Relaxed surfaces of NbCsN2 (Fd-3m)

Miller indices refer to the conventional cell with roughly a = 8.8 Å. A slab's termination, or an adsorbate's site, needn't be the most stable one. Unless it was free, the lattice is the bulk crystal's, which may come from another functional.

A (111) slab (12 Cs, 24 N and 12 Nb atoms), relaxed in r2SCAN with the first 22 atoms held:
48
Lattice="6.2892 0 0 0 10.8931 0 0 0 31.7852" pbc="T T F"
Cs 1.572 4.539 12.683
Cs 4.717 9.985 12.683
N 1.572 0.908 13.325
N 4.717 6.354 13.325
Cs 4.717 2.723 13.967
Cs 1.572 8.17 13.967
Nb 1.572 0.908 15.251
Nb 4.717 6.354 15.251
N 0 0 15.893
N 3.145 0 15.893
N 1.572 2.723 15.893
N 0 5.447 15.893
N 3.145 5.447 15.893
N 4.717 8.17 15.893
Nb 1.572 4.539 16.535
Nb 4.717 9.985 16.535
Cs 4.717 2.723 17.818
Cs 1.572 8.17 17.818
N 1.572 4.539 18.46
N 4.717 9.985 18.46
Cs 1.572 0.908 19.102
Cs 4.717 6.354 19.102
Cs 1.572 3.323 8.236
N 4.717 2.705 8.406
Cs 4.717 10.703 8.897
Nb 4.717 3.021 10.168
Nb 1.572 8.378 10.218
N 1.572 10.236 10.371
N 4.717 4.986 10.555
N 0.047 2.107 10.902
N 3.098 2.107 10.902
N 0.048 7.692 11.027
N 3.097 7.692 11.027
Nb 1.572 1.104 11.385
Nb 4.717 6.617 11.439
Nb 4.717 9.723 20.347
Nb 1.572 4.342 20.4
N 0.048 8.648 20.759
N 3.097 8.648 20.759
N 0.047 3.34 20.883
N 3.098 3.34 20.883
N 4.717 0.461 21.231
N 1.572 6.104 21.414
Nb 4.717 2.426 21.617
Nb 1.572 7.961 21.568
Cs 4.717 5.636 22.888
N 4.717 2.741 23.379
Cs 1.572 2.124 23.549

A (111) slab (6 Cs, 12 N and 6 Nb atoms), relaxed in r2SCAN with the first 8 atoms held:
24
Lattice="6.2892 0 0 -3.1446 5.4466 0 0 0 30.5015" pbc="T T F"
Cs 1.572 2.723 13.325
N -1.572 4.539 13.967
Cs 4.717 0.908 14.609
Nb -1.572 4.539 15.893
N 1.572 0.908 16.535
N 0 3.631 16.535
N 3.145 3.631 16.535
Nb 1.572 2.723 17.176
Cs -1.572 4.539 8.407
N 4.717 0.908 8.78
Cs 1.572 2.723 9.688
Nb 4.717 0.908 10.601
N -1.572 2.768 11.272
N -3.105 5.424 11.272
N -0.039 5.424 11.272
Nb -1.572 4.539 11.972
Cs 4.717 0.908 18.384
N 1.572 2.723 19.164
Cs -1.572 4.539 20.111
Nb 1.572 2.723 21.009
N -0.058 1.782 21.556
N 3.202 1.782 21.556
N 1.572 4.605 21.556
Nb 4.717 0.908 22.197

A (110) slab (8 Cs, 16 N and 8 Nb atoms), relaxed in r2SCAN with the first 14 atoms held:
32
Lattice="6.2892 0 0 0 8.8942 0 0 0 28.9583" pbc="T T F"
Cs 4.717 1.112 12.907
Nb 1.572 3.335 12.907
N 0 4.447 12.907
N 3.145 4.447 12.907
Nb 4.717 5.559 12.907
Cs 1.572 7.782 12.907
N 1.572 2.224 14.479
N 4.717 6.671 14.479
N 0 0 16.051
N 3.145 0 16.051
Nb 1.572 1.112 16.051
Cs 4.717 3.335 16.051
Cs 1.572 5.559 16.051
Nb 4.717 7.782 16.051
Cs 1.572 6.714 7.885
N 4.717 6.514 8.454
N 0.094 0.022 9.617
N 3.05 0.022 9.617
Nb 1.572 1.113 9.733
Nb 4.717 7.751 9.751
Cs 4.717 3.882 9.905
N 1.572 2.17 11.318
N 4.717 6.766 11.42
N 1.572 2.319 17.539
N 4.717 6.617 17.64
Cs 1.572 8.329 19.054
Nb 1.572 3.303 19.207
Nb 4.717 5.56 19.225
N 3.239 4.469 19.341
N 6.195 4.469 19.341
N 1.572 2.067 20.504
Cs 4.717 2.267 21.074

A (331) slab (10 Cs, 20 N and 10 Nb atoms), relaxed in r2SCAN with the first 16 atoms held:
40
Lattice="6.2892 0 0 3.1446 13.7069 0 0 0 27.6026" pbc="T T F"
Cs 4.717 10.461 12.016
N 1.572 2.525 12.271
Cs 7.861 8.296 12.526
Nb 4.717 6.132 13.036
N 3.145 5.05 13.291
N 6.289 5.05 13.291
N 7.861 11.903 13.291
Nb 1.572 3.968 13.546
Cs 4.717 1.804 14.056
N 4.717 7.575 14.311
Cs 4.717 13.346 14.566
Nb 7.861 11.182 15.077
N 1.572 3.246 15.332
N 3.145 10.1 15.332
N 6.289 10.1 15.332
Nb 4.717 9.018 15.587
Cs 1.572 6.147 7.873
N 4.717 6.085 8.474
Nb 7.861 9.769 8.995
N 3.034 8.665 9.1
N 6.4 8.665 9.1
Nb 4.717 7.579 9.468
Cs 4.717 3.844 10.429
N 7.861 11.05 10.416
Nb 1.572 1.022 11.124
N 4.717 6.968 11.303
N 0.054 -0.001 11.426
N 3.091 -0.001 11.426
Nb 7.861 12.587 11.573
Cs 7.861 7.3 16.061
N 7.861 12.724 16.23
Cs 4.717 5.106 16.431
Nb 1.572 2.564 17.133
N 4.717 8.092 17.194
N 3.048 1.527 17.464
N 6.386 1.527 17.464
Nb 4.717 0.366 17.616
Cs 7.861 10.319 18.459
N 7.861 13.189 19.172
Cs 4.717 13.437 19.67

A (100) slab (6 Cs, 12 N and 6 Nb atoms), relaxed in r2SCAN with the first 10 atoms held:
24
Lattice="6.2892 0 0 0 6.2892 0 0 0 29.7213" pbc="T T F"
N 4.717 1.572 12.637
N 4.717 4.717 12.637
Nb 4.717 0 13.749
Cs 1.572 3.145 13.749
N 0 0 14.861
N 3.145 0 14.861
Nb 1.572 0 15.972
Cs 4.717 3.145 15.972
N 1.572 1.572 17.084
N 1.572 4.717 17.084
N 1.572 1.103 8.91
Cs 4.717 0.227 9.339
Nb 1.572 2.815 9.34
N 0.008 3.172 10.401
N 3.137 3.172 10.401
Nb 4.717 3.14 11.518
Cs 1.572 6.08 11.634
Cs 4.717 6.08 18.088
Nb 1.572 3.14 18.203
N 3.152 3.172 19.32
N 6.282 3.172 19.32
Cs 1.572 0.227 20.382
Nb 4.717 2.815 20.382
N 4.717 1.103 20.812
